Relaxed structures: Fr2Tl3InCl6

In Fr2Tl3InCl6, every In atom was replaced by Li, Na or K. Each began in the structure of Fr2Tl3InCl6, and the atoms and the lattice relaxed within its symmetry.

Fr2Tl3InCl6 (Amm2), relaxed in PBEsol:
{"group": "Amm2", "cell": {"a": 6.492, "b": 6.589, "c": 20.278}, "sites": [["Cl", "2a", 0, 0, 0.1887], ["Cl", "2a", 0, 0, 0.5314], ["Cl", "2a", 0, 0, 0.8336], ["Cl", "2b", 0.5, 0, 0.3134], ["Cl", "2b", 0.5, 0, 0.666], ["Cl", "2b", 0.5, 0, 0.9714], ["Fr", "2a", 0, 0, 0.0068], ["Fr", "2b", 0.5, 0, 0.4909], ["In", "2a", 0, 0, 0.3272], ["Tl", "2a", 0, 0, 0.678], ["Tl", "2b", 0.5, 0, 0.17], ["Tl", "2b", 0.5, 0, 0.8226]]}

Fr2Tl3InCl6 (Amm2), relaxed in r2SCAN+rVV10:
{"group": "Amm2", "cell": {"a": 6.419, "b": 6.627, "c": 20.259}, "sites": [["Cl", "2a", 0, 0, 0.1946], ["Cl", "2a", 0, 0, 0.5362], ["Cl", "2a", 0, 0, 0.8396], ["Cl", "2b", 0.5, 0, 0.3067], ["Cl", "2b", 0.5, 0, 0.6604], ["Cl", "2b", 0.5, 0, 0.9682], ["Fr", "2a", 0, 0, 0.0144], ["Fr", "2b", 0.5, 0, 0.4837], ["In", "2a", 0, 0, 0.3325], ["Tl", "2a", 0, 0, 0.6823], ["Tl", "2b", 0.5, 0, 0.1623], ["Tl", "2b", 0.5, 0, 0.819]]}

Fr2LiTl3Cl6 (Amm2), relaxed in PBEsol:
{"group": "Amm2", "cell": {"a": 6.387, "b": 6.496, "c": 20.73}, "sites": [["Cl", "2a", 0, 0, 0.1944], ["Cl", "2a", 0, 0, 0.5391], ["Cl", "2a", 0, 0, 0.8349], ["Cl", "2b", 0.5, 0, 0.317], ["Cl", "2b", 0.5, 0, 0.6658], ["Cl", "2b", 0.5, 0, 0.9645], ["Fr", "2a", 0, 0, 0.0063], ["Fr", "2b", 0.5, 0, 0.4938], ["Li", "2a", 0, 0, 0.3029], ["Tl", "2a", 0, 0, 0.6827], ["Tl", "2b", 0.5, 0, 0.1771], ["Tl", "2b", 0.5, 0, 0.8214]]}

Fr2LiTl3Cl6 (Amm2), relaxed in r2SCAN+rVV10:
{"group": "Amm2", "cell": {"a": 6.349, "b": 6.583, "c": 20.406}, "sites": [["Cl", "2a", 0, 0, 0.1963], ["Cl", "2a", 0, 0, 0.5387], ["Cl", "2a", 0, 0, 0.8414], ["Cl", "2b", 0.5, 0, 0.3114], ["Cl", "2b", 0.5, 0, 0.6614], ["Cl", "2b", 0.5, 0, 0.9675], ["Fr", "2a", 0, 0, 0.017], ["Fr", "2b", 0.5, 0, 0.4865], ["Li", "2a", 0, 0, 0.3069], ["Tl", "2a", 0, 0, 0.6849], ["Tl", "2b", 0.5, 0, 0.1675], ["Tl", "2b", 0.5, 0, 0.8205]]}

Fr2NaTl3Cl6 (Amm2), relaxed in PBEsol:
{"group": "Amm2", "cell": {"a": 6.415, "b": 6.503, "c": 20.703}, "sites": [["Cl", "2a", 0, 0, 0.185], ["Cl", "2a", 0, 0, 0.5361], ["Cl", "2a", 0, 0, 0.8352], ["Cl", "2b", 0.5, 0, 0.3181], ["Cl", "2b", 0.5, 0, 0.6662], ["Cl", "2b", 0.5, 0, 0.9652], ["Fr", "2a", 0, 0, 0.0076], ["Fr", "2b", 0.5, 0, 0.4956], ["Na", "2a", 0, 0, 0.3127], ["Tl", "2a", 0, 0, 0.6803], ["Tl", "2b", 0.5, 0, 0.1761], ["Tl", "2b", 0.5, 0, 0.8219]]}

Fr2NaTl3Cl6 (Amm2), relaxed in r2SCAN+rVV10:
{"group": "Amm2", "cell": {"a": 6.409, "b": 6.578, "c": 20.362}, "sites": [["Cl", "2a", 0, 0, 0.19], ["Cl", "2a", 0, 0, 0.5327], ["Cl", "2a", 0, 0, 0.8395], ["Cl", "2b", 0.5, 0, 0.3139], ["Cl", "2b", 0.5, 0, 0.6622], ["Cl", "2b", 0.5, 0, 0.968], ["Fr", "2a", 0, 0, 0.015], ["Fr", "2b", 0.5, 0, 0.4891], ["Na", "2a", 0, 0, 0.3194], ["Tl", "2a", 0, 0, 0.6815], ["Tl", "2b", 0.5, 0, 0.168], ["Tl", "2b", 0.5, 0, 0.8206]]}

Fr2KTl3Cl6 (Amm2), relaxed in PBEsol:
{"group": "Amm2", "cell": {"a": 6.604, "b": 6.601, "c": 19.9}, "sites": [["Cl", "2a", 0, 0, 0.1786], ["Cl", "2a", 0, 0, 0.4821], ["Cl", "2a", 0, 0, 0.8231], ["Cl", "2b", 0.5, 0, 0.3234], ["Cl", "2b", 0.5, 0, 0.6782], ["Cl", "2b", 0.5, 0, 0.9902], ["Fr", "2a", 0, 0, 0.0052], ["Fr", "2b", 0.5, 0, 0.5041], ["K", "2a", 0, 0, 0.3303], ["Tl", "2a", 0, 0, 0.6763], ["Tl", "2b", 0.5, 0, 0.1756], ["Tl", "2b", 0.5, 0, 0.833]]}

Fr2KTl3Cl6 (Amm2), relaxed in r2SCAN+rVV10 (doubtful: this method may have relaxed the cell to another structure than the given one):
{"group": "Amm2", "cell": {"a": 6.528, "b": 6.623, "c": 19.981}, "sites": [["Cl", "2a", 0, 0, 0.1688], ["Cl", "2a", 0, 0, 0.4717], ["Cl", "2a", 0, 0, 0.8121], ["Cl", "2b", 0.5, 0, 0.0234], ["Cl", "2b", 0.5, 0, 0.3334], ["Cl", "2b", 0.5, 0, 0.6882], ["Fr", "2a", 0, 0, 0.9912], ["Fr", "2b", 0.5, 0, 0.5109], ["K", "2a", 0, 0, 0.3212], ["Tl", "2a", 0, 0, 0.6653], ["Tl", "2b", 0.5, 0, 0.1773], ["Tl", "2b", 0.5, 0, 0.8364]]}
